Relaxed structures: amorphous Zr54Al21Nb16Si9 oxide

A learned potential made each cell by melting and quenching, and DFT then relaxed it at 0 K.

A cell of the glass, with its volume free (Al7Nb5O65Si3Zr18), relaxed in r2SCAN+rVV10:
98
Lattice="10.6772 0 0 0 10.6772 0 0 0 10.6772" pbc="T T T"
Nb 0.874 0.641 0.091
O 4.631 3.353 0.136
O 3.189 8.414 0.114
O 4.563 0.456 0.154
O 3.629 5.793 0.227
Zr 5.025 9.11 0.345
O 7.111 8.327 0.435
Zr 2.548 3.849 0.48
O 8.115 3.123 0.604
O 9.872 0.868 0.739
O 8.788 6.473 0.77
O 1.064 7.012 0.798
Zr 8.893 9.682 0.8
O 2.108 0.042 1.492
O 1.005 4.553 1.589
O 5.181 7.248 1.743
O 5.999 1.543 1.801
Si 3.845 6.321 1.791
Zr 1.492 8.763 1.826
Zr 10.337 6.178 2.018
Zr 3.972 0.987 2.079
O 2.711 2.662 2.235
Si 8.131 3.532 2.227
Zr 7.135 6.638 2.157
O 10.106 8.658 2.187
O 7.777 10.171 2.263
O 6.992 4.69 2.353
O 4.674 9.713 2.36
O 9.555 4.245 2.641
O 2.949 7.444 2.599
O 3.894 5.006 2.713
Al 0.498 3.484 2.899
Al 7.073 0.882 3.028
O 0.267 1.772 3.075
O 8.046 2.298 3.236
O 8.723 6.902 3.339
O 0.563 6.902 3.731
O 1.111 9.669 3.849
O 4.574 1.772 3.856
O 6.2 7.187 4.041
Zr 4.449 8.322 3.956
Zr 3.38 3.537 4.14
O 1.393 4.225 4.202
Zr 9.823 8.341 4.411
Nb 0.595 0.696 4.529
O 6.825 0.343 4.701
O 3.695 10.048 4.717
O 9.46 10.39 4.675
O 2.268 1.693 4.93
O 2.868 7.591 5.131
Al 3.943 1.045 5.4
Zr 1.461 6.016 5.373
O 3.283 4.917 5.65
O 8.257 8.054 5.724
O 10.036 1.821 5.783
Nb 8.184 0.727 5.905
Nb 6.653 7.112 6.006
O 4.467 2.676 6.097
O 5.16 8.179 6.112
O 6.462 5.215 6.246
O 0.422 8.218 6.177
O 10.469 5.421 6.316
Zr 2.542 9.164 6.305
O 1.14 0.014 6.477
O 7.569 2.36 6.549
O 3.975 0.069 6.984
Zr 5.975 3.45 7.119
O 6.765 10.445 7.228
Al 3.003 4.545 7.361
Zr 0.404 1.842 7.521
O 1.626 3.406 7.474
O 9.192 10.587 7.477
O 2.07 6.055 7.56
Si 5.265 0.011 7.953
O 7.086 7.229 8.008
Zr 0.05 9.048 8.085
Zr 0.096 5.085 8.2
O 4.469 4.569 8.31
O 2.099 8.71 8.257
O 5.438 1.534 8.5
Al 7.865 10.145 8.596
O 9.818 3.058 8.66
O 0.608 0.347 8.879
O 0.082 7.135 8.867
O 5.345 9.465 9.008
O 6.738 3.588 9.171
O 8.84 5.342 9.151
O 8.813 8.82 9.31
Al 8.466 3.685 9.635
Zr 2.037 7.046 9.64
O 1.557 4.965 9.706
Nb 7.827 6.965 9.661
Al 5.253 4.71 9.882
O 7.558 0.383 10.052
O 1.776 2.23 10.28
O 6.354 5.987 10.346
Zr 6.125 1.842 10.476
O 0.481 9.374 10.661

A cell of the glass, with its volume free (Al7Nb5O65Si3Zr18), relaxed in r2SCAN+rVV10:
98
Lattice="10.7537 0 0 0 10.7537 0 0 0 10.7537" pbc="T T T"
O 1.091 2.668 0.017
O 1.827 7.901 0.38
Zr 8.158 0.574 0.479
O 4.262 0.748 0.527
Zr 0.271 9.22 0.472
O 3.467 3.095 0.672
O 8.421 5.146 0.747
O 6.539 9.88 0.774
Al 5.044 5.834 0.952
O 8.045 7.848 1.017
Zr 2.232 1.203 1.275
Al 9.309 6.745 1.324
O 7.041 2.1 1.452
Si 6.768 8.501 1.639
O 5.489 7.491 1.662
O 9.58 0.366 1.84
Zr 5.081 2.365 1.853
O 5.673 4.422 1.918
O 3.482 6.207 1.881
Zr 3.393 8.295 1.88
O 10.371 8.193 2.119
O 1.77 9.907 2.094
Zr 7.846 4.128 2.414
O 1.048 1.895 2.794
O 3.587 1.388 2.94
O 9.284 3.002 2.861
O 9.305 5.815 2.857
Al 10.04 1.431 3.227
O 6.982 8.906 3.225
O 3.305 4.001 3.381
Al 2.621 5.797 3.406
O 2.171 7.615 3.398
O 4.386 9.328 3.353
Zr 0.705 8.964 3.674
O 1.012 5.17 3.815
O 5.9 2.559 3.902
Si 10.336 5.804 4.09
O 10.678 0.032 4.244
Si 5.707 9.154 4.208
Zr 2.418 2.311 4.319
O 7.012 4.992 4.29
Zr 4.956 4.396 4.551
O 10.462 7.329 4.645
O 8.847 1.474 4.821
O 3.784 6.1 4.79
O 6.193 10.426 5.15
O 9.551 5.038 5.327
Zr 6.937 1.585 5.378
O 0.554 2.497 5.384
O 5.723 8.04 5.457
O 3.717 3.214 5.731
O 2.71 0.824 5.901
O 0.704 9.183 5.908
O 8.225 7.246 6.042
O 3.285 8.717 6.027
Al 4.21 7.232 6.068
Zr 10.025 0.274 6.206
Nb 7.568 5.475 6.173
Al 10.033 7.918 6.252
Nb 10.218 3.506 6.45
O 5.647 5.165 6.4
O 8.075 3.554 6.613
Zr 7.126 9.211 6.783
O 9.164 9.312 6.82
O 7.851 0.507 6.985
O 5.826 2.057 7.043
Nb 2.29 9.855 7.057
Zr 3.781 1.951 7.338
O 0.561 4.482 7.454
O 9.795 2.025 7.63
O 10.541 7 7.615
O 0.695 0.196 7.711
O 4.085 6.761 7.792
O 7.341 5.857 8.07
O 3.789 0.024 8.215
Zr 7.673 2.169 8.433
O 1.963 8.617 8.431
O 6.185 9.118 8.395
O 2.051 2.326 8.583
O 4.059 3.607 8.596
Zr 5.324 5.243 8.597
Nb 10.597 5.869 9.02
O 9.287 4.61 9.097
O 6.723 3.698 9.298
Zr 0.17 1.278 9.412
O 6.696 0.826 9.574
O 1.602 5.428 9.635
Zr 2.952 7.302 9.558
Zr 5.137 10.286 9.837
Nb 2.565 3.701 9.903
Al 7.713 5.098 9.87
O 9.027 1.991 10.026
O 9.702 10.27 10.058
O 3.924 5.48 10.219
O 6.234 5.999 10.309
O 1.421 0.074 10.525
O 10.182 7.008 10.483
O 4.169 8.581 10.499

A cell of the glass, with its volume free (Al7Nb5O65Si3Zr18), relaxed in r2SCAN+rVV10:
98
Lattice="10.5211 0 0 0 10.5211 0 0 0 10.5211" pbc="T T T"
O 3.818 8.62 0.015
O 0.13 1.692 0.051
Zr 8.342 5.262 0.074
O 9.246 7.226 0.318
O 7.463 3.26 0.353
Nb 4.256 10.464 0.426
O 10.096 4.335 0.6
Zr 4.616 6.305 0.591
Zr 1.859 8.412 0.592
Si 0.668 3.158 0.655
O 10.354 9.602 0.698
O 4.078 4.348 0.893
Nb 9.269 0.654 1.143
O 3.926 1.854 1.234
O 6.839 5.796 1.257
O 2.679 6.672 1.429
O 7.401 8.672 1.5
O 7.395 0.89 1.597
O 2.551 10.06 1.675
Nb 9.415 8.202 1.963
O 1.409 3.178 2.132
O 5.061 10.234 2.197
O 9.563 2.108 2.293
Zr 7.245 2.836 2.427
O 5.029 7.164 2.379
O 0.7 7.91 2.391
Al 6.783 7.067 2.57
Zr 3.627 3.152 2.828
O 8.596 6.907 3.028
O 9.16 9.922 2.956
O 5.511 3.272 3.157
Zr 6.862 10.16 3.194
O 8.531 4.105 3.254
Zr 1.824 6.418 3.317
Zr 3.316 9.974 3.563
Zr 10.475 3.307 3.736
O 3.374 5.068 3.738
O 0.14 5.327 3.652
O 3.182 1.529 4.022
O 6.494 5.764 3.965
O 3.135 7.93 4.009
O 7.284 1.522 4.079
O 6.646 8.266 4.104
Zr 4.72 6.558 4.497
O 1.511 10.205 4.546
Zr 8.36 5.566 4.636
O 5.093 10.144 4.719
O 10.316 1.536 4.952
O 1.581 3.449 5.12
O 10.24 7.842 5.149
Zr 10.12 9.911 5.262
O 7.944 9.976 5.276
O 1.805 6.132 5.501
Zr 1.856 1.485 5.739
O 8.462 3.598 5.697
Nb 6.261 9.277 5.956
Zr 7.888 1.626 6.068
Al 2.783 4.535 6.082
Si 0.389 6.678 6.081
O 5.122 7.75 6.127
O 9.779 5.521 6.22
O 4.359 5.412 6.269
O 3.507 2.734 6.574
O 7.252 5.87 6.561
O 6.137 0.624 6.834
O 0.829 9.791 6.925
O 3.213 0.014 6.995
O 9.235 0.534 7.053
Nb 8.426 4.543 7.506
O 0.649 7.163 7.576
Zr 4.475 1.468 7.72
O 1.136 1.803 7.721
O 1.984 4.788 7.706
O 3.006 7.993 7.693
O 6.746 8.615 7.72
Si 2.243 9.388 7.706
O 7.375 2.742 7.797
Zr 5.587 6.563 7.809
O 9.873 3.675 8.347
Al 1.09 3.433 8.369
Al 2.305 6.479 8.408
Zr 10.324 0.234 8.723
O 8.999 6.027 8.755
O 9.318 8.857 8.796
O 6.929 4.874 8.943
O 4.951 2.949 9.138
O 3.975 6.052 9.059
Al 10.145 7.315 9.058
O 1.603 9.676 9.212
Al 6.637 3.175 9.346
O 3.485 1.061 9.512
O 6.157 7.289 9.75
Zr 7.349 8.943 9.675
O 1.222 6.949 9.82
O 8.544 0.44 9.886
O 5.855 10.328 9.932
O 1.873 3.387 10.027
Al 3.645 2.931 10.365

A cell of the glass, with its volume free (Al6Nb6O66Si3Zr18), relaxed in r2SCAN+rVV10:
99
Lattice="10.7026 0 0 0 10.7026 0 0 0 10.7026" pbc="T T T"
O 5.877 4.21 0.003
O 2.187 7.611 0.197
O 9.179 0.168 0.293
O 5.594 9.242 0.261
Zr 7.041 10.684 0.464
O 9.968 7.893 0.593
Al 3.48 0.182 0.7
O 4.956 1.278 0.679
O 7.989 5.743 0.788
O 2.095 1.139 0.961
Zr 4.111 7.852 1.048
O 10.489 2.383 1.213
Si 2.47 4.919 1.162
Al 0.816 7.265 1.247
O 0.859 5.408 1.277
Zr 9.68 4.307 1.649
Nb 6.37 4.703 1.825
O 5.782 6.656 1.773
O 7.816 9.277 1.801
O 7.806 3.513 1.882
Si 0.898 1.42 1.96
O 2.91 3.621 1.966
O 3.199 6.147 2.022
O 3.714 9.666 1.981
Zr 8.113 7.269 2.208
Al 5.443 1.683 2.398
O 0.284 10.652 2.397
O 6.886 0.712 2.456
O 5.359 3.39 2.809
O 9.527 5.936 2.938
O 1.165 7.823 2.916
O 4.079 1.266 3.408
O 1.328 2.102 3.394
O 7.101 5.595 3.534
O 9.344 8.453 3.485
Nb 7.687 9.872 3.664
O 9.823 3.601 3.753
O 6.939 8.043 3.766
Nb 0.254 9.438 3.834
Zr 3.454 3.234 3.964
O 4.257 7.872 4.041
Zr 2.62 6.487 4.062
Zr 3.918 9.98 4.075
Al 5.756 6.78 4.208
O 9.189 0.095 4.307
O 1.908 4.57 4.334
O 2.014 9.906 4.387
O 4.461 5.362 4.513
O 6.017 10.264 4.575
Zr 8.834 5.177 4.814
Nb 0.494 3.002 4.97
O 1.694 7.147 5.601
O 2.259 2.402 5.749
O 4.629 2.974 5.834
O 7.443 4.037 5.767
O 0.011 9.342 5.848
O 6.393 6.554 5.95
O 9.308 6.857 5.871
O 4.096 0.06 6.049
O 10.37 1.722 5.966
O 10.482 4.413 6.133
O 7.866 9.333 6.15
Zr 5.28 4.797 6.432
Zr 9.375 0.031 6.547
O 7.534 1.187 6.562
Zr 6.056 10.449 6.672
Zr 0.35 7.534 6.931
Al 7.512 2.855 7.04
Nb 3.389 1.612 7.108
Zr 7.754 7.483 7.226
O 3.928 5.646 7.533
O 2.13 0.385 7.83
O 5.975 8.804 7.801
O 5.248 1.089 8.054
O 6.289 3.757 8.112
O 8.833 5.676 8.057
O 2.092 8.394 8.104
O 8.757 3.084 8.213
Zr 10.501 4.328 8.224
O 9.573 8.381 8.184
O 0.939 6.023 8.277
O 9.495 0.324 8.511
O 3.535 2.766 8.583
Si 2.117 9.833 8.89
O 0.498 2.657 8.956
Zr 2.867 6.5 8.998
O 6.898 6.766 9.036
Zr 7.66 4.952 9.504
Al 6.029 8.279 9.497
Zr 5.301 2.506 9.57
Zr 9.559 1.916 9.828
O 4.526 7.335 9.839
O 7.69 9.188 9.77
O 0.741 9.825 9.764
O 3.357 10.068 9.879
O 7.246 1.734 10.034
Nb 9.634 9.309 9.951
O 9.475 4.155 10.259
O 2.866 4.964 10.31

A cell of the glass, with its volume free (Al8Nb6O69Si3Zr18), relaxed in r2SCAN+rVV10:
104
Lattice="10.9301 0 0 0 10.9301 0 0 0 10.9301" pbc="T T T"
Zr 2.962 4.439 0.025
O 1.194 8.054 0.2
O 7.945 7.526 0.303
Zr 9.649 0.055 0.597
O 0.275 1.45 0.609
Zr 6.352 1.059 0.868
O 9.897 5.859 0.983
O 2.702 6.164 1.249
O 3.372 9.245 1.157
Zr 6.367 4.19 1.366
O 4.338 3.48 1.613
O 8.447 1.193 1.699
O 1.766 3.645 1.803
Nb 2.13 7.772 1.817
O 5.527 5.976 1.878
O 0.058 10.358 2.043
O 2.617 1.091 2.432
O 8.669 9.091 2.395
Al 3.508 10.494 2.436
O 5.172 0.19 2.537
O 6.541 2.456 2.514
Zr 0.563 1.521 2.636
O 10.282 3.213 2.69
O 8.08 4.565 2.724
O 0.447 7.507 2.683
Zr 10.238 5.199 2.793
O 5.642 8.56 2.819
Al 10.315 8.936 2.862
Nb 3.136 3.026 2.963
Zr 8.438 2.569 3.373
Nb 5.236 6.825 3.422
Al 7.303 8.757 3.419
O 2.406 9.475 3.424
O 3.312 7.043 3.694
O 9.992 1.079 3.99
O 4.477 2.323 4.249
O 3.298 4.435 4.213
O 7.094 7.181 4.177
O 0.866 5.19 4.285
O 1.527 2.356 4.404
Zr 5.717 0.71 4.529
O 9.47 6.129 4.475
O 10.464 9.207 4.588
O 5.609 5.285 4.668
O 7.342 9.952 4.687
Al 2.45 5.899 4.792
O 7.623 1.373 4.886
Zr 1.55 9.287 5.205
O 8.425 3.67 5.298
Zr 7.588 5.541 5.334
Zr 9.163 10.715 5.283
O 4.415 10.424 5.436
Al 10.879 6.091 5.493
O 1.294 7.252 5.588
O 0.935 0.141 5.923
Zr 4.552 3.764 5.884
O 5.622 1.921 6.297
Nb 1.177 2.004 6.278
O 3.196 5.58 6.441
O 2.983 2.559 6.7
O 2.852 8.798 6.684
Zr 7.501 2.422 6.773
O 10.865 3.284 6.783
O 6.381 4.322 6.845
O 8.369 6.599 6.835
Si 4.253 9.63 6.842
O 9.233 1.099 6.904
O 9.553 9.606 7.069
O 5.441 8.595 7.156
O 10.905 5.952 7.254
Zr 2.204 6.724 7.86
Zr 9.463 7.733 7.971
O 4.023 10.687 8.1
O 7.153 0.773 8.215
O 1.418 1.491 8.276
Zr 9.996 4.383 8.341
O 4.798 3.273 8.455
O 8.091 3.604 8.475
O 0.654 8.085 8.511
Nb 8.727 10.848 8.463
Zr 3.49 1.732 8.635
Al 5.317 7.675 8.63
O 6.154 6.166 8.656
O 7.964 8.905 8.777
O 3.57 7.795 8.982
Nb 6.244 4.385 9.104
O 2.283 5.388 9.301
O 9.39 6.206 9.402
O 9.828 1.01 9.565
O 0.028 3.603 9.735
O 1.842 10.158 9.817
Al 0.687 1.986 9.883
Si 0.741 8.986 9.877
O 5.624 8.675 10.072
O 10.124 9.433 10.1
Zr 3.823 9.711 10.114
O 2.525 2.547 10.224
Al 7.308 8.867 10.411
O 4.95 4.783 10.528
O 4.644 0.534 10.581
O 6.479 2.711 10.769
O 7.589 4.967 10.772
O 7.632 10.552 10.805
Si 8.699 6.168 10.893

A cell of the glass, with its volume free (Al7Nb5O65Si3Zr18), relaxed in r2SCAN+rVV10:
98
Lattice="10.4792 0 0 0 10.4792 0 0 0 10.4792" pbc="T T T"
Zr 7.947 0.342 0.106
Nb 4.705 0.559 0.053
O 9.308 1.834 0.079
Zr 9.841 8.177 0.072
O 6.388 2.045 0.411
Si 2.997 3.207 0.43
Zr 6.258 4.075 0.598
O 6.189 10.021 0.68
O 10.203 4.59 0.905
O 1.021 6.932 0.973
O 0.619 9.626 1.095
O 3.601 1.857 1.164
Zr 2.354 8.385 1.294
O 8.604 9.336 1.444
O 0.855 1.732 1.494
O 9.073 6.965 1.608
O 2.487 4.049 1.738
Zr 9.455 2.778 1.81
O 6.358 7.519 1.791
O 4.154 9.381 1.878
Al 10.471 6.014 2.026
O 7.794 3.994 2.154
O 5.269 4.557 2.436
O 3.497 7 2.413
Al 7.983 7.917 2.724
O 8.835 1.105 2.849
Zr 2.08 2.252 3.023
Nb 5.018 8.276 3.133
Zr 10.329 10.029 3.143
O 1.184 8.373 3.219
Zr 3.615 5.299 3.439
O 10.445 2.981 3.655
O 0.349 5.802 3.742
Zr 6.903 4.826 3.844
O 7.819 6.449 3.795
O 6.725 8.922 3.788
O 1.505 0.493 3.889
O 3.734 1.492 3.87
O 6.65 2.386 4.093
O 9.137 8.713 4.121
O 2.278 3.946 4.282
O 5.157 6.556 4.311
Al 5.054 2.25 4.636
Al 0.571 4.299 4.648
O 4.113 9.083 4.582
Zr 8.48 1.882 4.781
O 2.714 6.61 5.04
Nb 1.063 7.509 5.026
O 4.875 4.027 5.106
O 8.408 4.013 5.105
Al 7.676 9.039 5.35
O 9.888 0.554 5.42
Zr 2.883 0.295 5.585
O 7.361 0.273 5.841
O 1.567 9.087 5.774
O 4.762 1.331 6.1
Zr 4.447 7.637 6.123
O 2.088 2.006 6.439
O 0.275 4.005 6.357
O 6.421 8.141 6.468
O 0.348 6.72 6.598
Si 4.874 4.224 6.751
O 8.81 8.794 6.857
O 8.32 2.143 6.989
O 3.882 9.498 6.976
Zr 8.59 4.22 7.131
O 4.998 5.803 7.138
O 6.233 3.492 7.3
O 7.938 5.986 7.337
Zr 9.303 0.263 7.357
Zr 6.291 1.383 7.389
O 3.514 3.861 7.543
Nb 1.419 3.162 7.734
O 3.071 7.275 7.68
Al 7.704 7.664 7.669
O 0.204 1.712 8.193
O 1.794 10.438 8.199
Al 0.836 6.613 8.291
O 7.469 0.306 8.608
Nb 2.919 9.054 8.629
O 10.004 4.005 8.668
O 1.789 5.182 8.72
O 4.804 1.403 8.929
Zr 3.79 5.715 8.953
O 1.143 8.137 9.16
O 4.812 9.364 9.301
O 9.831 6.392 9.389
O 7.603 8.058 9.415
O 9.696 10.016 9.441
O 1.979 2.664 9.729
Si 9.481 4.881 9.921
O 5.664 5.929 9.931
Zr 0.846 0.78 10.038
O 7.923 4.489 9.982
O 4.206 4.018 10.231
O 3.544 7.456 10.186
Zr 5.819 7.893 10.388
O 2.764 10.181 10.418
